Relaxed structures: As2SSe2

Hydrostatic pressure was applied to As2SSe2. The atoms and the lattice relaxed at each pressure.

As2SSe2 (C2/m), relaxed in r2SCAN+D3(BJ) (VASP):
{"group": "C2/m", "cell": {"a": 13.675, "b": 3.669, "c": 9.422, "beta": 95.97}, "sites": [["As", "4i", 0.1076, 0, 0.4229], ["As", "4i", 0.2064, 0.5, 0.1314], ["S", "4i", 0.1428, 0, 0.9571], ["Se", "4i", 0.0242, 0.5, 0.2791], ["Se", "4i", 0.2322, 0.5, 0.6691]]}

As2SSe2 (C2/m), relaxed in rev-vdW-DF2 (VASP):
{"group": "C2/m", "cell": {"a": 13.335, "b": 3.723, "c": 9.332, "beta": 96.47}, "sites": [["As", "4i", 0.1096, 0, 0.4315], ["As", "4i", 0.2048, 0.5, 0.1336], ["S", "4i", 0.1361, 0, 0.9641], ["Se", "4i", 0.0246, 0.5, 0.2762], ["Se", "4i", 0.223, 0.5, 0.6626]]}

As2SSe2 (C2/m), relaxed in r2SCAN+D4 (VASP):
{"group": "C2/m", "cell": {"a": 13.79, "b": 3.67, "c": 9.46, "beta": 95.93}, "sites": [["As", "4i", 0.108, 0, 0.4223], ["As", "4i", 0.2063, 0.5, 0.1308], ["S", "4i", 0.144, 0, 0.9559], ["Se", "4i", 0.0247, 0.5, 0.2801], ["Se", "4i", 0.2334, 0.5, 0.6703]]}

As2SSe2 (C2/m), relaxed in vdW-DF-cx (SIESTA):
{"group": "C2/m", "cell": {"a": 13.309, "b": 3.757, "c": 9.387, "beta": 96.85}, "sites": [["As", "4i", 0.1086, 0, 0.4331], ["As", "4i", 0.2037, 0.5, 0.1328], ["S", "4i", 0.1339, 0, 0.9627], ["Se", "4i", 0.0227, 0.5, 0.2758], ["Se", "4i", 0.2223, 0.5, 0.6619]]}

As2SSe2 (C2/m), at 0.5 GPa, relaxed in r2SCAN+D3(BJ) (VASP):
{"group": "C2/m", "cell": {"a": 13.488, "b": 3.666, "c": 9.352, "beta": 96.04}, "sites": [["As", "4i", 0.1071, 0, 0.4243], ["As", "4i", 0.2064, 0.5, 0.1323], ["S", "4i", 0.1407, 0, 0.9591], ["Se", "4i", 0.0235, 0.5, 0.2776], ["Se", "4i", 0.2301, 0.5, 0.6671]]}

As2SSe2 (C2/m), at 0.5 GPa, relaxed in rev-vdW-DF2 (VASP):
{"group": "C2/m", "cell": {"a": 13.206, "b": 3.717, "c": 9.281, "beta": 96.59}, "sites": [["As", "4i", 0.1086, 0, 0.4324], ["As", "4i", 0.2042, 0.5, 0.1339], ["S", "4i", 0.1346, 0, 0.9643], ["Se", "4i", 0.0233, 0.5, 0.2749], ["Se", "4i", 0.2221, 0.5, 0.6616]]}

As2SSe2 (C2/m), at 0.5 GPa, relaxed in r2SCAN+D4 (VASP):
{"group": "C2/m", "cell": {"a": 13.579, "b": 3.667, "c": 9.385, "beta": 95.96}, "sites": [["As", "4i", 0.1074, 0, 0.4237], ["As", "4i", 0.2063, 0.5, 0.1318], ["S", "4i", 0.1416, 0, 0.9582], ["Se", "4i", 0.0239, 0.5, 0.2784], ["Se", "4i", 0.2311, 0.5, 0.6682]]}

As2SSe2 (C2/m), at 0.5 GPa, relaxed in vdW-DF-cx (SIESTA):
{"group": "C2/m", "cell": {"a": 13.196, "b": 3.751, "c": 9.334, "beta": 97.01}, "sites": [["As", "4i", 0.1076, 0, 0.4335], ["As", "4i", 0.2033, 0.5, 0.133], ["S", "4i", 0.1325, 0, 0.9629], ["Se", "4i", 0.0217, 0.5, 0.2738], ["Se", "4i", 0.2215, 0.5, 0.6608]]}

As2SSe2 (C2/m), at 1 GPa, relaxed in r2SCAN+D3(BJ) (VASP):
{"group": "C2/m", "cell": {"a": 13.338, "b": 3.662, "c": 9.29, "beta": 96.1}, "sites": [["As", "4i", 0.1067, 0, 0.4256], ["As", "4i", 0.2063, 0.5, 0.133], ["S", "4i", 0.139, 0, 0.9606], ["Se", "4i", 0.0229, 0.5, 0.2764], ["Se", "4i", 0.2283, 0.5, 0.6655]]}

As2SSe2 (C2/m), at 1 GPa, relaxed in rev-vdW-DF2 (VASP):
{"group": "C2/m", "cell": {"a": 13.101, "b": 3.711, "c": 9.235, "beta": 96.68}, "sites": [["As", "4i", 0.1078, 0, 0.4331], ["As", "4i", 0.2038, 0.5, 0.1342], ["S", "4i", 0.1334, 0, 0.9644], ["Se", "4i", 0.0223, 0.5, 0.2738], ["Se", "4i", 0.2214, 0.5, 0.6608]]}

As2SSe2 (C2/m), at 1 GPa, relaxed in r2SCAN+D4 (VASP):
{"group": "C2/m", "cell": {"a": 13.416, "b": 3.663, "c": 9.322, "beta": 96.03}, "sites": [["As", "4i", 0.1069, 0, 0.4251], ["As", "4i", 0.2062, 0.5, 0.1326], ["S", "4i", 0.1398, 0, 0.9599], ["Se", "4i", 0.0232, 0.5, 0.2771], ["Se", "4i", 0.2293, 0.5, 0.6664]]}

As2SSe2 (C2/m), at 1 GPa, relaxed in vdW-DF-cx (SIESTA):
{"group": "C2/m", "cell": {"a": 13.095, "b": 3.745, "c": 9.287, "beta": 97.11}, "sites": [["As", "4i", 0.1068, 0, 0.4343], ["As", "4i", 0.2029, 0.5, 0.1332], ["S", "4i", 0.1312, 0, 0.963], ["Se", "4i", 0.0207, 0.5, 0.2727], ["Se", "4i", 0.2208, 0.5, 0.66]]}

As2SSe2 (C2/m), at 2 GPa, relaxed in r2SCAN+D3(BJ) (VASP):
{"group": "C2/m", "cell": {"a": 13.113, "b": 3.654, "c": 9.187, "beta": 96.28}, "sites": [["As", "4i", 0.1061, 0, 0.4282], ["As", "4i", 0.2058, 0.5, 0.134], ["S", "4i", 0.1363, 0, 0.9624], ["Se", "4i", 0.0221, 0.5, 0.2747], ["Se", "4i", 0.2258, 0.5, 0.663]]}

As2SSe2 (C2/m), at 2 GPa, relaxed in rev-vdW-DF2 (VASP):
{"group": "C2/m", "cell": {"a": 12.939, "b": 3.699, "c": 9.152, "beta": 96.82}, "sites": [["As", "4i", 0.1066, 0, 0.4346], ["As", "4i", 0.2029, 0.5, 0.1345], ["S", "4i", 0.1315, 0, 0.9644], ["Se", "4i", 0.0207, 0.5, 0.272], ["Se", "4i", 0.2203, 0.5, 0.6596]]}

As2SSe2 (C2/m), at 2 GPa, relaxed in r2SCAN+D4 (VASP):
{"group": "C2/m", "cell": {"a": 13.17, "b": 3.655, "c": 9.215, "beta": 96.18}, "sites": [["As", "4i", 0.1062, 0, 0.4276], ["As", "4i", 0.2059, 0.5, 0.1337], ["S", "4i", 0.137, 0, 0.9621], ["Se", "4i", 0.0223, 0.5, 0.2752], ["Se", "4i", 0.2265, 0.5, 0.6637]]}

As2SSe2 (C2/m), at 2 GPa, relaxed in vdW-DF-cx (SIESTA):
{"group": "C2/m", "cell": {"a": 12.943, "b": 3.734, "c": 9.215, "beta": 97.28}, "sites": [["As", "4i", 0.1058, 0, 0.4351], ["As", "4i", 0.2022, 0.5, 0.1332], ["S", "4i", 0.1293, 0, 0.9629], ["Se", "4i", 0.0193, 0.5, 0.2707], ["Se", "4i", 0.2197, 0.5, 0.6592]]}
